Relaxed surfaces of Sr3Mg6Si5 (P63/m)

Miller indices refer to the conventional cell with roughly a = 7.4 Å, c = 13.4 Å. A slab's termination, or an adsorbate's site, needn't be the most stable one. Unless it was free, the lattice is the bulk crystal's, which may come from another functional.

A (11-20) slab (36 Mg, 30 Si and 18 Sr atoms), relaxed in r2SCAN with the first 32 atoms held:
84
Lattice="12.9206 0 0 0 13.6078 0 0 0 26.5389" pbc="T T F"
Mg 10.873 0.994 11.379
Mg 10.873 5.81 11.379
Mg 8.508 7.798 11.43
Mg 8.508 12.614 11.43
Sr 0.553 3.402 11.734
Sr 8.084 3.402 11.693
Mg 0.57 7.798 12.232
Mg 0.57 12.614 12.232
Mg 3.844 7.798 12.416
Mg 3.844 12.614 12.416
Sr 4.283 3.402 12.651
Si 2.153 1.008 13.269
Si 6.46 1.191 13.269
Si 10.767 3.402 13.269
Si 6.46 5.613 13.269
Si 2.153 5.796 13.269
Si 10.767 7.812 13.269
Si 6.46 7.995 13.269
Si 2.153 10.206 13.269
Si 6.46 12.417 13.269
Si 10.767 12.6 13.269
Sr 8.638 10.206 13.888
Mg 9.077 0.994 14.123
Mg 9.077 5.81 14.123
Mg 12.351 0.994 14.307
Mg 12.351 5.81 14.307
Sr 4.836 10.206 14.846
Sr 12.367 10.206 14.805
Mg 4.413 0.994 15.109
Mg 4.413 5.81 15.109
Mg 2.047 7.798 15.16
Mg 2.047 12.614 15.16
Sr 1.934 3.402 7.95
Sr 6.913 3.402 8.028
Mg 1.985 7.261 8.293
Mg 1.985 13.151 8.293
Sr 10.851 3.402 8.754
Mg 10.132 7.944 8.818
Mg 6.949 7.993 8.793
Mg 6.949 12.419 8.793
Mg 10.132 12.468 8.818
Si 8.558 0.998 9.443
Si 0.239 1.266 9.392
Si 0.239 5.538 9.392
Si 8.558 5.805 9.443
Si 8.539 10.206 9.487
Si 4.283 7.803 9.586
Si 12.727 7.921 9.557
Si 12.727 12.491 9.557
Si 4.283 12.608 9.586
Si 4.454 3.402 9.683
Sr 2.119 10.206 9.998
Mg 5.872 1.043 10.546
Mg 2.848 1.195 10.486
Mg 2.848 5.609 10.486
Mg 5.872 5.761 10.546
Sr 5.773 10.206 11.064
Sr 11.328 10.206 11.061
Sr 1.592 3.402 15.478
Sr 7.147 3.402 15.475
Mg 7.049 7.847 15.993
Mg 7.049 12.564 15.993
Mg 10.073 7.998 16.053
Mg 10.073 12.413 16.053
Sr 10.802 3.402 16.541
Si 8.467 10.206 16.856
Si 8.638 1 16.953
Si 0.194 1.117 16.982
Si 0.194 5.687 16.982
Si 8.638 5.804 16.953
Si 4.382 3.402 17.052
Si 4.362 7.802 17.096
Si 12.681 8.069 17.146
Si 12.681 12.342 17.146
Si 4.362 12.609 17.096
Mg 2.789 1.14 17.721
Mg 5.971 1.189 17.746
Mg 5.971 5.615 17.746
Mg 2.789 5.664 17.721
Sr 2.069 10.206 17.785
Mg 10.936 0.457 18.245
Mg 10.936 6.347 18.245
Sr 6.008 10.206 18.511
Sr 10.986 10.206 18.589

A (11-20) slab (36 Mg, 30 Si and 18 Sr atoms), relaxed in r2SCAN with the first 34 atoms held:
84
Lattice="12.9206 0 0 0 13.6078 0 0 0 26.3265" pbc="T T F"
Sr 5.907 10.206 11.126
Sr 11.297 10.206 11.167
Mg 10.873 0.994 11.43
Mg 10.873 5.81 11.43
Mg 8.508 7.798 11.481
Mg 8.508 12.614 11.481
Sr 8.084 3.402 11.744
Sr 0.553 3.402 11.785
Mg 0.57 7.798 12.283
Mg 0.57 12.614 12.283
Mg 3.844 7.798 12.467
Mg 3.844 12.614 12.467
Sr 4.283 3.402 12.702
Si 2.153 1.008 13.32
Si 6.46 1.191 13.32
Si 10.767 3.402 13.32
Si 6.46 5.613 13.32
Si 2.153 5.796 13.32
Si 10.767 7.812 13.32
Si 6.46 7.995 13.32
Si 2.153 10.206 13.32
Si 6.46 12.417 13.32
Si 10.767 12.6 13.32
Sr 8.638 10.206 13.938
Mg 9.077 0.994 14.173
Mg 9.077 5.81 14.173
Mg 12.351 0.994 14.357
Mg 12.351 5.81 14.357
Sr 4.836 10.206 14.897
Sr 12.367 10.206 14.855
Mg 4.413 0.994 15.16
Mg 4.413 5.81 15.16
Mg 2.047 7.798 15.21
Mg 2.047 12.614 15.21
Sr 1.756 3.402 7.859
Mg 4.353 1.1 7.966
Sr 7.081 3.402 7.983
Mg 4.353 5.704 7.966
Mg 1.864 7.177 8.047
Mg 1.864 13.235 8.047
Mg 6.99 7.966 8.786
Mg 6.99 12.446 8.786
Sr 10.819 3.402 8.881
Mg 10.179 7.929 8.867
Mg 10.179 12.483 8.867
Si 8.58 0.991 9.502
Si 0.128 1.248 9.486
Si 0.128 5.555 9.486
Si 8.58 5.813 9.502
Si 8.567 10.206 9.473
Si 4.507 3.402 9.581
Si 4.284 7.814 9.62
Si 12.788 7.943 9.566
Si 12.788 12.468 9.566
Si 4.284 12.597 9.62
Sr 2.139 10.206 9.984
Mg 2.696 1.078 10.546
Mg 2.696 5.726 10.546
Mg 5.925 0.966 10.665
Mg 5.925 5.838 10.665
Sr 7.165 3.402 15.482
Sr 1.585 3.402 15.597
Mg 7.143 7.813 16.027
Mg 7.143 12.599 16.027
Mg 10.232 7.77 16.349
Mg 10.232 12.641 16.349
Sr 10.749 3.402 16.849
Si 0.378 0.948 16.909
Si 8.604 1.045 16.907
Si 8.604 5.759 16.907
Si 0.378 5.856 16.909
Si 8.667 10.206 16.918
Si 4.407 3.402 17.062
Si 4.461 7.821 17.116
Si 4.461 12.59 17.116
Si 12.868 8.094 17.153
Si 12.868 12.317 17.153
Mg 6.063 1.2 17.748
Mg 6.063 5.604 17.748
Mg 2.915 1.109 17.75
Mg 2.915 5.695 17.75
Sr 2.249 10.206 17.863
Sr 6.16 10.206 18.526
Sr 11.16 10.206 18.629

A (11-22) slab (48 Mg, 40 Si and 24 Sr atoms), relaxed in r2SCAN with the first 46 atoms held:
112
Lattice="12.9206 0 0 0 15.5184 0 0 0 28.9382" pbc="T T F"
Si 0 7.302 12.034
Si 6.46 15.062 12.034
Si 4.307 7.463 12.121
Si 2.153 15.222 12.121
Mg 0.57 1.957 12.174
Mg 3.844 1.869 12.336
Sr 5.907 4.625 12.317
Sr 11.297 4.606 12.353
Sr 1.624 12.087 12.859
Sr 7.014 12.068 12.895
Mg 9.077 14.824 12.876
Mg 12.351 14.736 13.038
Si 10.767 1.471 13.09
Si 8.614 9.23 13.09
Si 6.46 1.631 13.178
Si 0 9.391 13.178
Sr 10.743 11.627 13.699
Mg 4.413 14.35 13.741
Mg 8.508 6.566 13.786
Mg 2.617 8.808 13.832
Mg 5.891 8.72 13.993
Si 2.153 3.57 14.241
Si 4.307 11.33 14.241
Mg 0.57 6.181 14.489
Mg 2.047 0.55 14.741
Mg 3.844 6.092 14.651
Mg 10.873 8.334 14.697
Sr 8.638 3.273 14.783
Si 6.46 5.51 15.304
Si 0 13.269 15.304
Mg 7.03 0.164 15.445
Si 10.767 5.67 15.392
Si 8.614 13.429 15.392
Mg 10.304 0.076 15.606
Sr 4.836 2.813 15.624
Sr 12.367 2.832 15.588
Sr 8.084 10.294 16.13
Mg 2.617 13.031 16.147
Sr 0.553 10.275 16.166
Mg 5.891 12.943 16.308
Si 2.153 7.437 16.361
Si 6.46 7.598 16.449
Si 4.307 15.197 16.361
Si 0 15.357 16.449
Sr 4.283 9.834 16.97
Mg 10.873 12.557 17.012
Si 2.098 7.149 8.096
Sr 8.559 7.742 8.096
Mg 0.519 9.363 8.207
Mg 3.516 9.417 8.214
Mg 2.234 4.459 8.331
Mg 10.747 2.771 8.694
Si 12.876 1.208 8.789
Si 6.041 9.317 8.926
Si 10.92 9.278 8.947
Si 8.584 1.429 8.983
Sr 12.176 6.35 9.048
Sr 4.948 6.478 9.092
Mg 7.618 3.842 9.249
Sr 0.403 13.767 9.406
Sr 8.207 13.943 9.442
Mg 2.388 1.488 9.722
Si 0.186 3.389 9.817
Si 4.359 3.357 9.782
Si 2.071 11.039 9.821
Si 6.611 11.324 9.884
Mg 6.082 1.349 10.022
Sr 4.245 13.473 10.272
Mg 9.261 10.78 10.407
Mg 10.873 0.372 10.463
Mg 2.036 8.331 10.634
Si 8.549 5.831 10.732
Mg 12.36 10.584 10.733
Si 10.78 13.212 11.129
Mg 7.004 8.103 11.237
Mg 4.43 10.101 11.212
Mg 10.338 8.01 11.32
Sr 2.193 5.103 11.532
Mg 8.604 2.085 11.567
Mg 2.03 4.767 17.11
Mg 9.055 6.987 17.093
Mg 12.388 6.849 17.291
Si 8.574 1.81 17.554
Mg 6.997 4.346 17.729
Si 10.811 9.24 17.746
Mg 10.32 4.313 17.848
Mg 4.404 6.571 17.846
Mg 8.575 14.508 18.024
Sr 2.204 1.434 18.174
Mg 0.407 13.576 18.446
Si 12.873 3.603 18.543
Si 4.358 3.861 18.678
Si 6.281 11.489 18.694
Si 2.088 11.523 18.751
Mg 4.077 13.38 18.788
Sr 11.279 0.93 19.043
Sr 5.919 1.035 19.006
Sr 1.533 8.437 19.415
Sr 7.126 8.542 19.404
Mg 11.952 11.093 19.374
Si 8.485 5.695 19.507
Si 10.826 13.453 19.518
Mg 8.734 11.978 19.644
Si 0.237 5.667 19.733
Si 6.556 13.658 19.653
Mg 8.883 3.168 20.115
Mg 4.225 10.421 20.19
Mg 2.834 5.459 20.254
Mg 5.892 5.518 20.27
Sr 10.768 7.446 20.41
Si 4.332 7.708 20.404
Mg 11.605 3.877 20.912

A (0001) slab (12 Mg, 10 Si and 6 Sr atoms), relaxed in r2SCAN with the first 9 atoms held:
28
Lattice="7.4597 0 0 -3.7299 6.4603 0 0 0 26.7965" pbc="T T F"
Mg 2.693 0.57 12.096
Mg 5.62 2.047 12.096
Mg 2.877 3.844 12.096
Si 0 4.307 12.11
Si 0 0 12.293
Sr 0.618 2.177 14.504
Si 3.73 2.153 14.504
Sr -2.153 4.836 14.504
Sr 1.535 5.907 14.504
Sr 2.225 0.459 7.741
Sr 5.95 1.697 7.741
Sr 3.015 4.304 7.741
Si 0 4.307 8.031
Si 0 0 9.877
Si 3.73 2.153 10.021
Mg 0.86 2.614 10.126
Mg -1.895 4.409 10.126
Mg 1.036 5.898 10.126
Si 0 0 16.789
Mg 2.719 0.522 16.893
Mg 5.648 2.094 16.893
Mg 2.823 3.844 16.893
Si 0 4.307 17.029
Si 3.73 2.153 18.746
Mg 1.016 2.349 18.76
Mg -2.203 4.405 18.76
Mg 1.187 6.166 18.76
Si 0 0 19.213

A (10-12) slab (36 Mg, 30 Si and 18 Sr atoms), relaxed in r2SCAN with the first 44 atoms held:
84
Lattice="7.4597 0 0 0 18.7647 0 0 0 30.8234" pbc="T T F"
Mg 5.569 4.731 12.038
Mg 4.583 11.435 11.972
Si 3.73 14.05 12.125
Si 0 11.106 12.298
Mg 5.62 1.66 12.385
Mg 6.607 13.721 12.451
Sr 5.265 16.888 12.613
Mg 0.853 3.494 13.341
Sr 1.576 16.151 13.389
Mg 2.693 0.643 13.456
Si 0 0.108 13.734
Si 3.73 3.185 13.686
Si 3.73 9.49 13.734
Si 0 6.404 13.773
Sr 3.112 6.388 13.79
Mg 1.89 12.484 13.754
Mg 1.037 9.241 14.283
Mg 6.423 11.467 14.825
Si 0 14.304 15.335
Sr 4.348 14.32 15.317
Si 0 1.835 15.374
Mg 5.569 8.223 15.354
Si 3.73 11.217 15.374
Si 3.73 17.523 15.421
Mg 4.767 1.3 15.651
Sr 5.883 4.557 15.719
Mg 6.607 17.214 15.767
Sr 2.195 3.819 16.495
Mg 1.84 0.283 16.723
Mg 0.853 6.987 16.657
Si 0 9.602 16.809
Si 3.73 6.657 16.983
Mg 2.877 9.273 17.136
Mg 1.89 15.977 17.07
Sr 1.535 12.44 17.298
Mg 4.583 17.81 18.025
Sr 5.306 11.703 18.074
Mg 6.423 14.959 18.141
Si 0 5.042 18.419
Mg 5.62 8.036 18.438
Si 3.73 14.424 18.419
Si 0 17.502 18.371
Sr 6.842 1.939 18.475
Si 3.73 1.956 18.458
Mg 1.89 6.293 8.261
Sr 5.078 1.884 8.772
Si 3.611 4.472 8.834
Mg 4.667 8.236 8.816
Sr 7.04 10.837 8.883
Mg 6.098 5.28 9.087
Si 7.32 7.625 9.089
Si 3.908 10.815 9.341
Si 7.412 13.814 9.617
Mg 4.829 13.305 9.693
Mg 2.823 16.13 10.366
Sr 0.619 0.078 10.628
Si 3.667 6.234 10.557
Mg 2.036 12.489 10.597
Si 7.339 3.197 10.702
Si 0.149 15.794 10.662
Si 3.694 0.087 10.847
Mg 2.71 2.928 10.936
Sr 2.108 8.957 11.02
Mg 0.884 5.771 11.111
Sr 5.891 8.319 11.834
Mg 4.731 4.844 18.938
Mg 2.526 6.941 19.582
Si 3.625 9.759 19.843
Mg 1.9 3.658 19.904
Si 0.1 13.061 20.022
Mg 1.327 15.378 20.007
Si 7.35 6.825 20.103
Sr 0.539 9.837 20.079
Si 3.833 16.156 20.176
Mg 2.787 12.422 20.372
Sr 2.197 0.096 20.471
Mg 5.37 14.13 20.895
Mg 4.688 2.468 21.187
Sr 6.042 18.011 21.29
Mg 6.61 4.664 21.378
Si 3.698 5.037 21.462
Si 0.035 2.152 21.566
Sr 4.911 7.776 21.887
Mg 2.21 3.052 22.701

A (11-23) slab (48 Mg, 40 Si and 24 Sr atoms), relaxed in r2SCAN with the first 56 atoms held:
112
Lattice="12.9206 0 0 6.4603 17.6176 0 0 0 25.6434" pbc="T T F"
Mg 8.508 0.084 10.592
Si 15.074 8.92 10.581
Si 12.921 14.846 10.625
Si 8.614 3.145 10.661
Si 6.46 9.061 10.697
Si 8.614 14.987 10.741
Mg 14.968 6.173 10.77
Sr 13.474 11.744 10.916
Sr 8.084 11.771 10.884
Sr 2.177 2.752 11.138
Mg 9.077 8.367 11.231
Mg 7.03 17.192 11.211
Mg 7.03 5.664 11.389
Mg 12.351 8.251 11.373
Mg 15.537 14.456 11.409
Mg 10.304 17.076 11.354
Mg 10.304 5.547 11.531
Sr 4.283 11.162 11.624
Mg 5.891 14.34 11.551
Sr 5.907 2.17 11.847
Sr 11.297 2.144 11.879
Mg 4.413 7.741 11.993
Si 17.227 16.544 12.021
Si 12.921 4.853 12.065
Si 10.767 10.769 12.101
Si 12.921 16.686 12.137
Si 4.307 4.994 12.182
Mg 10.873 13.83 12.171
Si 2.153 0.776 13.542
Si 8.614 6.551 13.462
Si 6.46 12.477 13.506
Mg 8.508 15.333 13.473
Si 12.921 6.692 13.578
Si 15.074 12.618 13.622
Mg 8.508 3.804 13.651
Sr 7.014 9.375 13.797
Sr 14.545 9.402 13.765
Sr 8.638 0.383 14.019
Mg 2.617 5.998 14.112
Mg 13.49 14.823 14.092
Mg 16.764 14.707 14.234
Mg 13.49 3.295 14.27
Mg 5.891 5.882 14.254
Mg 9.077 12.087 14.29
Mg 3.844 3.178 14.412
Mg 12.351 11.971 14.432
Sr 10.743 8.793 14.505
Sr 18.828 17.419 14.728
Sr 11.297 17.392 14.76
Si 6.46 2.484 14.946
Mg 10.873 5.372 14.874
Si 10.767 14.175 14.902
Si 4.307 8.4 14.982
Si 6.46 14.317 15.018
Si 10.767 2.625 15.063
Mg 4.413 11.461 15.052
Mg 2.183 2.874 7.814
Si 8.505 11.354 7.823
Sr 14.588 14.068 7.835
Si 13.086 11.205 7.857
Sr 6.932 14.079 7.871
Si 15.015 17.242 7.956
Si 2.151 5.644 8.071
Si 6.501 17.079 8.248
Sr 8.635 5.318 8.269
Mg 8.326 8.794 8.29
Mg 13.411 8.289 8.413
Mg 10.267 1.584 8.491
Mg 7.205 1.866 8.499
Mg 5.931 10.75 8.543
Mg 15.592 10.758 8.497
Mg 3.754 7.738 8.642
Sr 10.78 13.428 8.575
Mg 9.061 17.075 8.631
Sr 12.356 4.719 8.933
Mg 10.855 10.117 8.886
Si 12.943 1.63 9.021
Sr 4.86 4.594 8.966
Mg 12.492 16.871 8.951
Si 4.357 1.417 9.061
Si 6.361 7.254 9.133
Mg 17.169 16.003 9.206
Si 10.713 7.39 9.281
Si 17.218 13.119 9.289
Si 2.208 4.155 16.363
Mg 15.132 13.16 16.438
Si 15.084 16.044 16.355
Si 6.56 4.291 16.51
Si 12.898 9.916 16.623
Si 8.564 10.128 16.583
Sr 13.485 6.826 16.711
Sr 8.061 6.952 16.678
Mg 6.889 12.292 16.692
Mg 2.065 1.428 16.757
Mg 9.167 3.807 17.001
Mg 10.32 12.088 17.012
Mg 6.99 0.795 17.101
Mg 10.249 0.787 17.146
Mg 5.716 9.68 17.145
Sr 8.601 15.735 17.069
Mg 12.43 3.256 17.23
Mg 15.574 9.961 17.152
Mg 4.595 2.752 17.353
Sr 4.286 6.228 17.375
Si 12.88 12.084 17.395
Si 10.77 5.901 17.573
Si 17.286 11.921 17.687
Si 4.416 0.191 17.821
Si 12.755 0.341 17.786
Mg 10.737 8.671 17.83
Sr 12.449 15.084 17.772
Sr 17.713 15.095 17.808

A (10-13) slab (36 Mg, 30 Si and 18 Sr atoms), relaxed in r2SCAN with the first 33 atoms held:
84
Lattice="7.4597 0 0 3.7299 23.681 0 0 0 27.6449" pbc="T T F"
Mg 8.497 13.212 11.671
Sr 5.265 5.412 11.777
Mg 4.767 21.266 11.901
Mg 1.89 0.869 12.024
Mg 5.62 8.924 12.253
Sr 1.576 4.536 12.392
Sr 9.613 16.391 12.382
Mg 5.569 12.002 12.52
Mg 9.299 20.057 12.75
Mg 10.152 23.341 12.873
Sr 5.924 15.514 12.997
Mg 2.693 7.714 13.102
Si 7.46 7.135 13.268
Si 7.46 22.988 13.361
Mg 8.313 10.532 13.553
Si 3.73 10.161 13.83
Mg 4.583 18.587 13.782
Si 7.46 2.34 13.933
Sr 4.348 2.359 13.92
Si 7.46 18.2 14.037
Si 3.73 21.12 14.449
Sr 3.112 13.28 14.566
Si 7.46 13.299 14.552
Si 3.73 5.478 14.655
Mg 6.607 20.733 14.704
Mg 6.607 5.107 14.933
Si 3.73 16.332 15.125
Si 7.46 8.504 15.217
Mg 4.767 7.924 15.384
Sr 1.535 0.125 15.489
Mg 8.497 15.979 15.613
Mg 9.35 19.263 15.736
Mg 1.89 3.637 15.965
Si 8.047 3.924 7.559
Mg 5.658 3.171 8.535
Sr 5.06 9.876 8.732
Mg 9.379 14.363 9.027
Mg 2.701 5.002 9.116
Mg 1.453 1.972 9.213
Si 3.579 12.408 9.367
Sr 9.951 20.948 9.389
Mg 6.1 13.127 9.743
Si 7.585 4.478 9.817
Mg 4.66 16.114 10.003
Sr 8.038 7.645 10.178
Si 7.341 15.446 10.165
Si 3.717 23.571 10.348
Mg 4.655 0.21 10.446
Si 3.651 7.655 10.385
Si 3.805 2.756 10.553
Sr 6.898 18.603 10.804
Si 7.331 10.748 10.887
Si 3.799 18.65 11.033
Mg 2.679 10.372 11.06
Mg 6.621 2.316 11.299
Si 3.728 13.83 11.362
Si 7.49 21.577 11.353
Sr 5.85 11.086 16.128
Sr 9.08 22.898 16.149
Mg 1.835 6.67 16.237
Mg 5.609 14.715 16.315
Mg 6.257 17.964 16.607
Mg 6.538 2.41 16.673
Sr 2.297 10.124 16.853
Si 3.774 1.837 17.097
Si 3.621 17.756 17.124
Mg 8.418 13.305 17.32
Mg 4.681 5.056 17.384
Si 7.364 20.676 17.441
Si 7.542 4.82 17.589
Si 3.747 12.966 17.638
Sr 4.297 20.705 17.698
Si 3.712 7.662 17.976
Mg 2.878 15.421 18.001
Si 7.424 15.725 18.121
Si 0.132 0.157 18.286
Sr 6.725 7.81 18.255
Mg 6.546 23.241 18.461
Mg 1.328 2.461 18.732
Mg 5.902 13.565 18.949
Sr 8.636 18.351 19.051
Si 3.816 3.112 19.214
Mg 5.593 1.285 19.405
Sr 2.342 5.672 19.746

A (11-21) slab (36 Mg, 30 Si and 18 Sr atoms), relaxed in r2SCAN with the first 32 atoms held:
84
Lattice="12.9206 0 0 6.4603 14.1097 0 0 0 26.3934" pbc="T T F"
Mg 2.617 3.406 11.322
Mg 7.03 10.467 11.297
Mg 5.891 3.357 11.499
Mg 10.304 10.419 11.475
Si 8.614 7.871 11.661
Sr 8.084 0.74 11.939
Sr 0.553 0.729 11.979
Si 12.921 10.003 12.245
Mg 10.873 3.145 12.273
Sr 15.098 7.707 12.257
Si 17.227 10.18 12.294
Mg 8.508 5.049 12.847
Si 8.614 12.124 12.827
Sr 4.283 0.486 12.863
Si 12.921 12.3 12.875
Sr 5.907 7.465 13.141
Sr 11.297 7.454 13.181
Si 10.767 0.323 13.459
Mg 13.49 4.837 13.621
Mg 15.537 11.885 13.646
Mg 3.844 4.788 13.799
Mg 5.891 11.836 13.823
Si 6.46 2.456 14.044
Si 2.153 2.632 14.092
Mg 8.508 9.694 14.12
Si 10.767 4.576 14.625
Mg 10.873 11.624 14.597
Si 6.46 4.752 14.673
Mg 9.077 2.42 14.919
Mg 13.49 9.481 14.894
Mg 12.351 2.371 15.096
Mg 16.764 9.433 15.072
Mg 13.42 11.143 8.033
Mg 16.5 11.191 8.06
Sr 6.975 1.723 8.337
Sr 1.829 1.772 8.261
Si 15.011 8.969 8.411
Sr 8.561 9.207 8.417
Si 10.854 11.115 8.845
Si 6.15 11.182 8.823
Mg 4.485 4.157 8.889
Sr 10.776 1.531 9.11
Si 6.583 13.452 9.123
Si 14.988 13.16 9.163
Mg 14.975 6.188 9.262
Sr 12.257 8.433 9.549
Sr 4.86 8.451 9.485
Si 4.433 1.504 9.942
Mg 9.097 12.807 9.87
Mg 7.157 5.82 10.089
Si 13.023 3.452 10.249
Mg 12.303 12.912 10.179
Mg 10.232 5.652 10.376
Si 8.603 3.553 10.474
Mg 14.951 10.711 10.644
Mg 17.398 12.545 10.805
Si 12.89 5.703 11.007
Si 4.296 5.652 11.081
Si 14.949 6.763 15.299
Sr 8.045 13.841 15.601
Sr 13.579 13.844 15.564
Mg 4.393 2.196 15.765
Si 10.813 9.173 15.933
Sr 8.632 6.678 16.027
Si 6.364 8.911 15.958
Si 15.11 11.133 16.45
Si 6.603 11.247 16.481
Mg 2.127 3.969 16.683
Sr 17.235 13.61 16.788
Sr 12.311 6.425 16.875
Mg 6.882 3.507 16.98
Sr 4.746 6.33 17.016
Mg 9.219 11.024 17.129
Si 10.812 13.328 17.063
Mg 12.376 11.057 17.222
Mg 15.083 8.63 17.367
Si 8.558 1.597 17.571
Si 13.212 1.818 17.611
Mg 10.521 3.261 17.584
Mg 4.651 10.088 17.808
Si 4.444 3.417 18.156
Mg 5.941 1.168 18.349
Mg 2.901 1.307 18.32
Si 12.938 3.892 18.453

A (12-33) slab (60 Mg, 50 Si and 30 Sr atoms), relaxed in r2SCAN with the first 56 atoms held:
140
Lattice="15.5184 0 0 -1.793 19.655 0 0 0 27.064" pbc="T T F"
Sr 12.068 8.05 11.5
Sr 3.273 19.503 11.482
Si 7.302 2.082 11.634
Sr 4.606 3.736 11.678
Si 1.631 8.642 11.687
Mg 8.808 12.541 11.692
Mg 14.824 6.012 11.825
Mg 8.334 17.284 11.769
Mg 1.957 1.544 11.867
Mg 14.35 10.755 11.902
Si 9.23 6.504 11.959
Si 3.57 13.066 12.019
Mg 6.181 14.669 12
Si 13.429 19.628 12.079
Si 1.471 4.381 12.318
Mg 8.72 9.34 12.396
Si 11.33 10.943 12.377
Si 5.67 17.505 12.437
Mg 14.736 2.81 12.529
Mg 0.55 13.254 12.494
Mg 6.566 6.725 12.627
Mg 0.076 17.997 12.571
Sr 12.087 0.618 12.718
Mg 6.092 11.468 12.704
Si 13.269 15.366 12.709
Si 9.391 2.272 12.762
Sr 11.627 4.506 12.914
Sr 2.832 15.959 12.896
Sr 3.273 6.763 13.632
Sr 10.275 14.964 13.65
Si 5.51 8.996 13.784
Sr 2.813 10.651 13.829
Si -0.162 15.557 13.838
Mg 7.015 19.456 13.842
Mg 8.334 4.544 13.919
Mg 0.164 8.458 14.017
Mg 13.031 12.926 13.975
Si 7.437 13.419 14.109
Mg 12.557 17.669 14.052
Si 3.57 0.326 14.169
Mg 6.181 1.929 14.15
Si 13.429 6.887 14.229
Si -0.322 11.296 14.468
Mg 6.927 16.254 14.546
Si 9.537 17.857 14.527
Mg 0.55 0.514 14.644
Si 5.67 4.764 14.587
Mg 0.076 5.257 14.721
Mg 12.943 9.725 14.679
Mg 4.773 13.639 14.777
Si 13.269 2.626 14.859
Sr 10.294 7.532 14.868
Si 7.598 9.187 14.913
Mg 4.299 18.382 14.854
Sr 2.832 3.219 15.046
Sr 9.834 11.42 15.064
Mg 9.274 0.923 7.873
Si 5.3 19.023 8.121
Si 9.169 3.561 8.2
Mg 2.631 18.894 8.342
Sr 6.283 2.475 8.442
Mg 7.598 17.522 8.51
Mg 9.095 13.179 8.608
Si 1.194 1.636 8.757
Sr 13.624 1.402 9.093
Mg 11.075 4.866 9.254
Sr 5.46 12.584 9.256
Si 3.35 1.482 9.455
Si 7.377 15.005 9.459
Sr 4.648 16.4 9.497
Mg -0.335 18.891 9.743
Mg 9.983 10.66 9.775
Si 9.175 19.275 9.8
Mg 0.37 3.868 9.888
Mg 1.967 14.128 9.94
Mg 7.663 7.743 10.02
Si -0.298 12.749 10.036
Si 5.45 6.157 10.099
Si 1.57 16.992 10.1
Mg 10.194 2.245 10.278
Si 13.33 4.18 10.424
Mg 7.95 4.582 10.439
Si 7.397 10.515 10.362
Sr 12.184 13.254 10.396
Mg 2.655 6.299 10.476
Mg 1.724 11.168 10.572
Si 9.485 14.984 10.623
Sr 11.641 17.308 10.578
Mg 6.475 19.454 10.578
Mg -0.514 15.421 10.661
Sr 4.638 9.057 10.761
Si -0.508 8.434 10.989
Sr 10.242 2.295 15.828
Mg 6.539 11.412 15.929
Mg 13.621 15.492 15.904
Mg 12.917 0.164 16.039
Si -0.115 2.82 15.983
Mg 6.896 6.78 16.007
Sr 1.464 13.657 15.97
Si 3.631 15.982 15.954
Sr 0.969 17.629 16.045
Mg 12.654 4.979 16.114
Si 1.611 7.273 16.087
Si 7.483 0.704 16.218
Mg 4.264 8.712 16.308
Si 11.564 13.824 16.395
Mg 7.018 3.572 16.599
Si 3.848 11.611 16.738
Mg 11.05 16.655 16.688
Si 13.337 18.229 16.655
Mg 14.432 7.362 16.82
Mg 13.495 12.017 16.794
Si 9.383 5.264 16.979
Sr 8.453 14.529 17.129
Si 5.747 15.933 17.064
Mg 4.885 0.948 17.223
Si 11.452 9.648 17.161
Mg 4.539 5.39 17.32
Sr 7.926 18.322 17.254
Sr 1.086 10.026 17.378
Mg 13.565 2.729 17.904
Si 13.639 9.666 17.911
Mg 4.163 17.913 17.906
Sr 8.474 8.984 17.959
Mg 5.431 13.414 17.997
Sr 1.199 0.878 18.121
Mg 11.538 7.067 18.138
Si 3.431 3.061 18.229
Sr 0.994 5.006 18.223
Mg 10.404 11.954 18.23
Si 5.634 7.651 18.326
Si 7.676 11.924 18.441
Si 11.457 1.162 18.524
Si 13.453 5.385 18.648
Mg 5.478 10.321 18.565
Mg 11.125 4.036 18.721
Mg 11.2 18.69 18.734
Si 5.635 3.148 18.887
Sr 8.183 1.464 19.173
Sr 7.399 5.541 19.512
